Relaxed structures: Pnma BaCu2S2(101) on P-6m2 InSe(0001)

1 cell of BaCu2S2(101) on 4 of InSe(0001), with [010] along [11-20]; the film is strained by +0.9% and +0.6% in the plane and −0.7% along its normal. The learned potential PET-MAD placed the film on the substrate, for up to three pairs of terminations. DFT then relaxed up to 6 Å on each side of the interface, with the rest of the substrate held and the rest of the film rigid, and the same atoms of each slab alone.

The interface (16 Ba, 32 Cu, 32 In, 32 S and 32 Se atoms), relaxed in r2SCAN+rVV10:
144
Lattice="4.026 0 0 0 13.9464 0 0 0 76.8" pbc="T T F"
Se 0.005 0.007 8.57
Se 2.018 3.493 8.57
Se 0.005 6.98 8.57
Se 2.018 10.467 8.57
In 0.005 2.331 9.841
In 2.018 5.817 9.841
In 0.005 9.304 9.841
In 2.018 12.79 9.841
In 0 2.324 12.631
In 2.013 5.811 12.631
In 0 9.298 12.631
In 2.013 12.784 12.631
Se 0 0 13.899
Se 2.013 3.487 13.899
Se 0 6.973 13.899
Se 2.013 10.46 13.899
Se 2.013 1.162 17.02
Se 0 4.649 17.02
Se 2.013 8.135 17.02
Se 0 11.622 17.02
In 0 0 18.288
In 2.013 3.487 18.288
In 0 6.973 18.288
In 2.013 10.46 18.288
In 0 0 21.076
In 2.013 3.487 21.076
In 0 6.973 21.076
In 2.013 10.46 21.076
Se 2.013 1.162 22.344
Se 0 4.649 22.344
Se 2.013 8.135 22.344
Se 0 11.622 22.344
Se 0 0 25.466
Se 2.013 3.487 25.466
Se 0 6.973 25.466
Se 2.013 10.46 25.466
In 0 2.324 26.734
In 2.013 5.811 26.734
In 0 9.298 26.734
In 2.013 12.784 26.734
In 0 2.324 29.522
In 2.013 5.811 29.522
In 0 9.298 29.522
In 2.013 12.784 29.522
Se 0 0 30.789
Se 2.013 3.487 30.789
Se 0 6.973 30.789
Se 2.013 10.46 30.789
Se 2.013 1.162 33.911
Se 0 4.649 33.911
Se 2.013 8.135 33.911
Se 0 11.622 33.911
In 2.013 3.472 35.138
In 0 6.99 35.135
In 2.013 10.462 35.225
In 0 13.945 35.185
In 2.016 3.422 37.894
In 0.002 7.161 37.877
In 0.001 13.89 38
In 2.014 10.506 38.069
Se 0.003 4.736 38.957
Se 2.014 1.167 39.296
Se 2.014 8.138 39.28
Se 0.001 11.639 39.369
Cu 0.006 4.403 41.29
S 2.019 3.938 42.013
S 2.021 9.914 42.284
Ba 0.006 1.661 42.868
Cu 2.015 12.007 43.033
Cu 0.008 9.853 43.287
Ba 2.019 7.124 43.576
S 0.004 12.768 43.87
Cu 2.019 3.885 44.38
S 0.006 5.052 44.647
S 2.019 1.686 45.329
S 0.006 8.833 45.531
Cu 0.004 0.261 45.742
Ba 2.019 11.394 46.001
Cu 0.004 6.62 46.372
Cu 2.019 8.294 46.82
Ba 0.008 3.458 47.2
Cu 2.016 0.651 47.461
S 2.017 6.059 47.609
S 0.006 13.216 47.872
S 2.02 9.874 48.664
Cu 0.009 11.064 48.86
S 2.021 2.261 49.232
Cu 2.022 4.894 49.642
Ba 0.007 7.709 49.584
Cu 0.009 2.212 50.387
Ba 2.023 13.348 50.443
S 0.008 4.847 50.793
Cu 2.022 9.991 51.17
S 0.008 11.177 51.362
S 2.021 7.838 52.154
S 0.01 1.051 52.413
Cu 0.006 6.464 52.565
Ba 2.02 3.65 52.833
Cu 0.004 12.712 53.175
Cu 2.021 0.564 53.665
Ba 0.008 9.625 54.017
Cu 2.016 6.818 54.278
S 2.017 12.226 54.426
S 0.006 5.436 54.689
S 2.02 2.095 55.48
Cu 0.009 3.284 55.676
S 2.021 8.428 56.048
Ba 0.007 13.876 56.401
Cu 2.022 11.061 56.459
Cu 0.009 8.379 57.203
Ba 2.023 5.568 57.26
S 0.008 11.014 57.609
Cu 2.022 2.211 57.986
S 0.008 3.398 58.179
S 2.021 0.058 58.971
S 0.01 7.218 59.23
Cu 0.006 12.631 59.382
Ba 2.02 9.817 59.65
Cu 0.004 4.932 59.992
Cu 2.021 6.731 60.482
Ba 0.008 1.845 60.834
Cu 2.016 12.985 61.095
S 2.017 4.446 61.243
S 0.006 11.603 61.506
S 2.02 8.261 62.297
Cu 0.009 9.451 62.493
S 2.021 0.649 62.865
Ba 0.007 6.096 63.218
Cu 2.022 3.282 63.275
Ba 2.022 11.718 64.028
Cu 0.009 0.635 64.081
S 0.008 3.217 64.436
Cu 2.021 8.411 64.769
S 0.008 9.577 64.929
S 2.02 6.336 65.782
Cu 0.011 4.848 66.089
S 0.008 13.503 66.191
Ba 2.02 2.052 66.56
Cu 0.002 11.021 66.816
Cu 2.016 12.555 67.008
Ba 0.007 8.053 67.575
Cu 2.023 4.996 67.728
S 2.017 10.49 67.942
S 0.012 4.115 68.275

The strained slab of Pnma BaCu2S2(101) alone (16 Ba, 32 Cu and 32 S atoms), relaxed in r2SCAN+rVV10:
80
Lattice="4.026 0 0 0 13.9464 0 0 0 40.32" pbc="T T F"
S 2.021 3.677 6.936
S 2.019 9.899 7.105
Cu 0.008 4.471 7.569
Ba 0.008 1.47 7.869
Cu 0.006 10.202 7.923
Cu 2.019 11.877 8.149
Ba 2.021 7.367 8.78
S 0.006 12.68 9.04
Cu 2.021 3.858 9.355
S 0.008 5.156 9.746
S 2.021 1.693 10.407
S 0.008 8.86 10.741
Cu 0.006 0.292 10.858
Ba 2.021 11.416 11.151
Cu 0.006 6.678 11.544
Cu 2.021 8.329 11.998
Ba 0.01 3.476 12.316
Cu 2.018 0.669 12.578
S 2.019 6.076 12.726
S 0.008 13.233 12.989
S 2.022 9.892 13.78
Cu 0.011 11.082 13.976
S 2.023 2.279 14.348
Ba 0.009 7.726 14.7
Cu 2.023 4.912 14.758
Cu 0.011 2.23 15.503
Ba 2.026 13.365 15.56
S 0.01 4.864 15.909
Cu 2.025 10.008 16.286
S 0.01 11.195 16.479
S 2.022 7.855 17.27
S 0.012 1.069 17.529
Cu 0.008 6.482 17.681
Ba 2.022 3.668 17.949
Cu 0.006 12.729 18.291
Cu 2.023 0.582 18.781
Ba 0.01 9.643 19.133
Cu 2.018 6.836 19.394
S 2.019 12.243 19.543
S 0.008 5.454 19.805
S 2.022 2.112 20.597
Cu 0.011 3.302 20.793
S 2.023 8.446 21.165
Ba 0.009 13.893 21.517
Cu 2.023 11.079 21.575
Cu 0.011 8.397 22.32
Ba 2.026 5.586 22.377
S 0.01 11.031 22.726
Cu 2.025 2.229 23.103
S 0.01 3.415 23.295
S 2.022 0.076 24.087
S 0.012 7.236 24.346
Cu 0.008 12.649 24.498
Ba 2.022 9.835 24.766
Cu 0.006 4.95 25.108
Cu 2.023 6.749 25.598
Ba 0.01 1.863 25.95
Cu 2.018 13.002 26.211
S 2.019 4.463 26.359
S 0.008 11.62 26.622
S 2.022 8.279 27.414
Cu 0.011 9.469 27.61
S 2.023 0.666 27.982
Ba 0.009 6.114 28.334
Cu 2.023 3.299 28.392
Ba 2.024 11.736 29.145
Cu 0.011 0.653 29.198
S 0.01 3.235 29.553
Cu 2.023 8.429 29.885
S 0.01 9.594 30.045
S 2.022 6.353 30.899
Cu 0.013 4.865 31.206
S 0.01 13.521 31.307
Ba 2.022 2.07 31.677
Cu 0.004 11.039 31.933
Cu 2.018 12.572 32.124
Ba 0.009 8.07 32.691
Cu 2.025 5.014 32.845
S 2.019 10.508 33.058
S 0.014 4.133 33.391

The interface (16 Ba, 32 Cu, 32 In, 32 S and 32 Se atoms), relaxed in r2SCAN+rVV10:
144
Lattice="4.026 0 0 0 13.9464 0 0 0 76.8" pbc="T T F"
Se 0.005 0.007 8.666
Se 2.018 3.493 8.666
Se 0.005 6.98 8.666
Se 2.018 10.467 8.666
In 0.005 2.331 9.937
In 2.018 5.817 9.937
In 0.005 9.304 9.937
In 2.018 12.79 9.937
In 0 2.324 12.727
In 2.013 5.811 12.727
In 0 9.298 12.727
In 2.013 12.784 12.727
Se 0 0 13.995
Se 2.013 3.487 13.995
Se 0 6.973 13.995
Se 2.013 10.46 13.995
Se 2.013 1.162 17.116
Se 0 4.649 17.116
Se 2.013 8.135 17.116
Se 0 11.622 17.116
In 0 0 18.384
In 2.013 3.487 18.384
In 0 6.973 18.384
In 2.013 10.46 18.384
In 0 0 21.172
In 2.013 3.487 21.172
In 0 6.973 21.172
In 2.013 10.46 21.172
Se 2.013 1.162 22.44
Se 0 4.649 22.44
Se 2.013 8.135 22.44
Se 0 11.622 22.44
Se 0 0 25.562
Se 2.013 3.487 25.562
Se 0 6.973 25.562
Se 2.013 10.46 25.562
In 0 2.324 26.829
In 2.013 5.811 26.829
In 0 9.298 26.829
In 2.013 12.784 26.829
In 0 2.324 29.617
In 2.013 5.811 29.617
In 0 9.298 29.617
In 2.013 12.784 29.617
Se 0 0 30.885
Se 2.013 3.487 30.885
Se 0 6.973 30.885
Se 2.013 10.46 30.885
Se 2.013 1.162 34.007
Se 0 4.649 34.007
Se 2.013 8.135 34.007
Se 0 11.622 34.007
In 2.013 3.481 35.232
In 2.013 10.457 35.235
In 0 0.01 35.298
In 0 6.98 35.31
In 2.013 3.387 37.967
In 2.017 10.427 37.988
In 0.002 0.059 38.122
In 0.003 6.958 38.159
Se 0 4.542 39.217
Se 0.004 11.594 39.234
Se 2.014 1.182 39.424
Se 2.017 8.183 39.447
S 0.012 6.329 41.854
Cu 2.025 7.297 42.038
S 2.024 12.78 42.061
Ba 0.012 10.311 42.38
Cu 2.024 0.924 42.928
Cu 0.011 13.348 43.112
Ba 2.025 4.343 43.403
S 0.012 1.846 43.766
Cu 0.011 7.195 43.941
S 2.024 8.601 44.159
S 0.012 11.836 45.038
Cu 2.025 10.667 45.195
S 0.012 5.496 45.562
Ba 2.025 0.058 45.909
Cu 0.012 2.963 45.868
Cu 2.025 5.471 46.71
Ba 0.012 8.372 46.795
S 2.025 2.916 47.109
Cu 0.013 11.718 47.486
S 2.025 10.531 47.679
S 0.012 13.871 48.47
S 2.027 6.711 48.73
Cu 2.023 1.298 48.881
Ba 0.011 4.112 49.149
Cu 2.021 8.997 49.492
Cu 0.012 7.198 49.981
Ba 2.025 12.084 50.333
Cu 0.007 0.945 50.595
S 0.008 9.483 50.743
S 2.023 2.326 51.006
S 0.011 5.668 51.797
Cu 2.026 4.478 51.993
S 0.012 13.281 52.365
Ba 2.024 7.833 52.717
Cu 0.013 10.648 52.775
Cu 2.026 13.33 53.52
Ba 0.014 2.194 53.577
S 2.025 10.695 53.926
Cu 0.013 5.551 54.303
S 2.025 4.365 54.496
S 0.012 7.704 55.287
S 2.027 0.545 55.547
Cu 2.023 9.078 55.698
Ba 0.011 11.892 55.966
Cu 2.021 2.83 56.309
Cu 0.012 1.031 56.798
Ba 2.025 5.917 57.15
Cu 0.007 8.724 57.411
S 0.008 3.317 57.559
S 2.023 10.106 57.822
S 0.011 13.447 58.614
Cu 2.026 12.258 58.81
S 0.012 7.114 59.182
Ba 2.024 1.667 59.534
Cu 0.013 4.481 59.592
Cu 2.026 7.163 60.337
Ba 0.014 9.974 60.394
S 2.025 4.529 60.743
Cu 0.013 13.331 61.12
S 2.025 12.144 61.312
S 0.012 1.538 62.104
S 2.027 8.324 62.363
Cu 2.023 2.911 62.515
Ba 0.011 5.725 62.783
Cu 2.019 10.593 63.113
Cu 0.007 8.907 63.546
Ba 2.023 13.664 63.94
Cu 0.006 2.542 64.231
S 0.013 11.113 64.403
S 2.024 3.975 64.65
S 0.013 7.37 65.348
Cu 2.022 6.105 65.703
S 0.006 1.022 66.016
Ba 2.025 9.506 66.344
Cu 0.021 12.176 66.629
Cu 2.014 0.313 66.903
Ba 0.007 3.761 67.159
Cu 0 6.779 67.561
S 2.035 12.178 67.677
S 2.017 5.941 68.164

The strained slab of Pnma BaCu2S2(101) alone (16 Ba, 32 Cu and 32 S atoms), relaxed in r2SCAN+rVV10:
80
Lattice="4.026 0 0 0 13.9464 0 0 0 40.32" pbc="T T F"
S 0.016 6.448 6.897
S 2.027 12.759 7.254
Cu 2.029 7.244 7.488
Ba 0.015 10.315 7.632
Cu 2.026 0.874 8.186
Cu 0.013 13.326 8.345
Ba 2.028 4.324 8.615
S 0.014 1.829 8.993
Cu 0.015 7.105 9.104
S 2.027 8.614 9.424
S 0.015 11.843 10.265
Cu 2.028 10.684 10.447
S 0.015 5.482 10.759
Ba 2.028 0.054 11.148
Cu 0.015 2.949 11.091
Cu 2.028 5.473 11.924
Ba 0.015 8.363 12.003
S 2.028 2.913 12.332
Cu 0.017 11.716 12.709
S 2.029 10.529 12.901
S 0.015 13.869 13.693
S 2.03 6.709 13.952
Cu 2.026 1.296 14.104
Ba 0.015 4.11 14.372
Cu 2.024 8.995 14.714
Cu 0.016 7.196 15.204
Ba 2.028 12.082 15.556
Cu 0.011 0.942 15.817
S 0.011 9.481 15.965
S 2.026 2.324 16.228
S 0.014 5.665 17.02
Cu 2.029 4.476 17.216
S 0.016 13.278 17.588
Ba 2.027 7.831 17.94
Cu 0.016 10.645 17.998
Cu 2.03 13.327 18.743
Ba 0.018 2.192 18.799
S 2.028 10.693 19.149
Cu 0.017 5.549 19.526
S 2.029 4.362 19.718
S 0.015 7.702 20.51
S 2.03 0.542 20.769
Cu 2.026 9.075 20.921
Ba 0.015 11.889 21.189
Cu 2.024 2.828 21.531
Cu 0.016 1.029 22.021
Ba 2.028 5.915 22.373
Cu 0.011 8.722 22.634
S 0.011 3.314 22.782
S 2.026 10.104 23.045
S 0.014 13.445 23.836
Cu 2.029 12.255 24.033
S 0.016 7.111 24.404
Ba 2.027 1.664 24.757
Cu 0.016 4.479 24.815
Cu 2.03 7.16 25.559
Ba 0.018 9.971 25.616
S 2.028 4.526 25.965
Cu 0.017 13.328 26.343
S 2.029 12.142 26.535
S 0.015 1.535 27.327
S 2.03 8.322 27.586
Cu 2.026 2.908 27.738
Ba 0.015 5.722 28.006
Cu 2.022 10.591 28.336
Cu 0.01 8.905 28.769
Ba 2.026 13.661 29.162
Cu 0.01 2.54 29.454
S 0.016 11.111 29.625
S 2.027 3.972 29.873
S 0.016 7.368 30.571
Cu 2.026 6.103 30.925
S 0.01 1.02 31.239
Ba 2.029 9.504 31.567
Cu 0.025 12.173 31.852
Cu 2.017 0.311 32.126
Ba 0.011 3.758 32.382
Cu 0.004 6.777 32.783
S 2.039 12.176 32.9
S 2.02 5.939 33.386

The interface (16 Ba, 32 Cu, 32 In, 32 S and 32 Se atoms), relaxed in r2SCAN+rVV10:
144
Lattice="4.026 0 0 0 13.9464 0 0 0 76.8" pbc="T T F"
Se 0.005 0.007 8.034
Se 2.018 3.493 8.034
Se 0.005 6.98 8.034
Se 2.018 10.467 8.034
In 0.005 2.331 9.305
In 2.018 5.817 9.305
In 0.005 9.304 9.305
In 2.018 12.79 9.305
In 0 2.324 12.095
In 2.013 5.811 12.095
In 0 9.298 12.095
In 2.013 12.784 12.095
Se 0 0 13.363
Se 2.013 3.487 13.363
Se 0 6.973 13.363
Se 2.013 10.46 13.363
Se 2.013 1.162 16.484
Se 0 4.649 16.484
Se 2.013 8.135 16.484
Se 0 11.622 16.484
In 0 0 17.752
In 2.013 3.487 17.752
In 0 6.973 17.752
In 2.013 10.46 17.752
In 0 0 20.54
In 2.013 3.487 20.54
In 0 6.973 20.54
In 2.013 10.46 20.54
Se 2.013 1.162 21.808
Se 0 4.649 21.808
Se 2.013 8.135 21.808
Se 0 11.622 21.808
Se 0 0 24.93
Se 2.013 3.487 24.93
Se 0 6.973 24.93
Se 2.013 10.46 24.93
In 0 2.324 26.197
In 2.013 5.811 26.197
In 0 9.298 26.197
In 2.013 12.784 26.197
In 0 2.324 28.985
In 2.013 5.811 28.985
In 0 9.298 28.985
In 2.013 12.784 28.985
Se 0 0 30.253
Se 2.013 3.487 30.253
Se 0 6.973 30.253
Se 2.013 10.46 30.253
Se 2.013 1.162 33.375
Se 0 4.649 33.375
Se 2.013 8.135 33.375
Se 0 11.622 33.375
In 0 0.001 34.594
In 2.013 3.495 34.647
In 4.025 6.969 34.632
In 2.014 10.457 34.679
In 0.016 0.029 37.349
In 0.001 6.929 37.397
In 2.019 3.55 37.451
In 2.032 10.43 37.513
Se 2.028 1.163 38.663
Se 2.012 8.064 38.667
Se 0.021 11.718 38.696
Se 0.005 4.639 38.757
S 2.103 10.102 41.15
Ba 2.107 13.297 41.686
Cu 0.091 10.59 41.793
S 0.095 1.654 42.488
Cu 2.109 2.764 42.615
S 2.109 5.003 43.327
S 0.099 11.845 43.793
Cu 0.095 5.874 43.885
Ba 2.113 9.108 44.052
Cu 0.092 0.156 44.331
Cu 2.112 12.29 44.926
Ba 0.098 3.115 45.297
Cu 2.107 5.941 45.516
S 2.109 0.625 45.677
S 0.101 7.402 45.8
S 2.112 10.684 46.709
Cu 0.1 9.544 46.899
S 2.112 4.4 47.271
Ba 0.098 12.899 47.623
Cu 2.113 1.767 47.681
Cu 0.1 4.449 48.426
Ba 2.115 7.26 48.482
S 0.099 1.815 48.832
Cu 2.114 10.617 49.209
S 0.099 9.43 49.401
S 2.112 12.77 50.193
S 0.101 5.61 50.452
Cu 0.097 0.197 50.604
Ba 2.111 3.011 50.872
Cu 0.095 7.896 51.214
Cu 2.112 6.097 51.704
Ba 0.099 10.983 52.056
Cu 2.107 13.79 52.317
S 2.108 8.382 52.465
S 0.097 1.225 52.728
S 2.111 4.567 53.52
Cu 0.1 3.377 53.716
S 2.112 12.179 54.087
Ba 0.098 6.732 54.44
Cu 2.113 9.546 54.498
Cu 0.1 12.228 55.243
Ba 2.115 1.093 55.299
S 0.099 9.594 55.648
Cu 2.114 4.45 56.026
S 0.099 3.264 56.218
S 2.112 6.603 57.01
S 0.101 13.39 57.269
Cu 0.097 7.976 57.42
Ba 2.111 10.791 57.689
Cu 0.095 1.729 58.031
Cu 2.112 13.876 58.521
Ba 0.099 4.816 58.873
Cu 2.107 7.623 59.134
S 2.108 2.215 59.282
S 0.097 9.005 59.545
S 2.111 12.346 60.336
Cu 0.1 11.156 60.532
S 2.112 6.013 60.904
Ba 0.098 0.565 61.257
Cu 2.113 3.38 61.315
Cu 0.1 6.062 62.059
Ba 2.115 8.873 62.116
S 0.099 3.427 62.465
Cu 2.114 12.23 62.842
S 0.099 11.043 63.035
S 2.113 0.385 63.956
S 0.101 7.194 64.055
Cu 0.089 1.849 64.186
Ba 2.11 4.694 64.419
Cu 0.093 9.486 64.771
Cu 2.108 7.657 65.345
Cu 2.101 1.91 65.816
Ba 0.098 12.612 65.783
S 2.11 9.938 65.948
S 0.091 2.833 66.364
Cu 0.097 5.056 67.065
S 2.108 6.185 67.223
Ba 0.095 8.488 67.921
Cu 2.113 11.132 68.061
S 0.103 11.527 68.794

The strained slab of Pnma BaCu2S2(101) alone (16 Ba, 32 Cu and 32 S atoms), relaxed in r2SCAN+rVV10:
80
Lattice="4.026 0 0 0 13.9464 0 0 0 40.96" pbc="T T F"
S 2.121 10.22 6.55
Cu 0.108 10.597 7.213
Ba 2.12 13.27 7.425
S 0.106 1.635 8.129
Cu 2.119 2.749 8.277
S 2.118 4.981 8.966
S 0.109 11.826 9.404
Cu 0.104 5.871 9.518
Ba 2.123 9.153 9.555
Cu 0.102 0.136 10.005
Cu 2.122 12.274 10.573
Ba 0.108 3.122 10.919
Cu 2.117 5.971 11.132
S 2.118 0.622 11.294
S 0.11 7.431 11.367
S 2.122 10.671 12.312
Cu 0.109 9.545 12.506
S 2.122 4.401 12.878
Ba 0.107 12.9 13.23
Cu 2.122 1.768 13.288
Cu 0.11 4.45 14.033
Ba 2.124 7.261 14.09
S 0.108 1.816 14.439
Cu 2.123 10.618 14.816
S 0.108 9.431 15.009
S 2.121 12.771 15.8
S 0.11 5.611 16.06
Cu 0.106 0.198 16.211
Ba 2.12 3.012 16.48
Cu 0.104 7.897 16.822
Cu 2.121 6.098 17.312
Ba 0.108 10.984 17.664
Cu 2.117 13.791 17.925
S 2.117 8.383 18.073
S 0.106 1.226 18.336
S 2.12 4.568 19.127
Cu 0.109 3.378 19.323
S 2.122 12.181 19.695
Ba 0.107 6.733 20.047
Cu 2.122 9.548 20.105
Ba 2.124 1.094 20.907
Cu 0.11 12.23 20.85
S 0.108 9.595 21.256
Cu 2.123 4.451 21.633
S 0.108 3.265 21.826
S 2.121 6.604 22.617
S 0.11 13.391 22.877
Cu 0.106 7.978 23.028
Ba 2.12 10.792 23.296
Cu 0.104 1.73 23.639
Cu 2.121 13.878 24.128
Ba 0.108 4.817 24.48
Cu 2.117 7.624 24.741
S 2.117 2.217 24.89
S 0.106 9.006 25.152
S 2.12 12.347 25.944
Cu 0.109 11.158 26.14
S 2.122 6.014 26.512
Ba 0.107 0.567 26.864
Cu 2.122 3.381 26.922
Cu 0.11 6.063 27.667
Ba 2.124 8.874 27.724
S 0.108 3.429 28.073
Cu 2.123 12.231 28.45
S 0.108 11.044 28.643
S 2.123 0.386 29.564
S 0.11 7.195 29.663
Cu 0.098 1.85 29.793
Ba 2.119 4.695 30.027
Cu 0.102 9.487 30.378
Cu 2.117 7.658 30.952
Cu 2.11 1.911 31.424
Ba 0.107 12.613 31.391
S 2.119 9.939 31.556
S 0.1 2.834 31.972
Cu 0.106 5.057 32.673
S 2.117 6.187 32.831
Ba 0.104 8.489 33.529
Cu 2.122 11.133 33.668
S 0.112 11.528 34.402
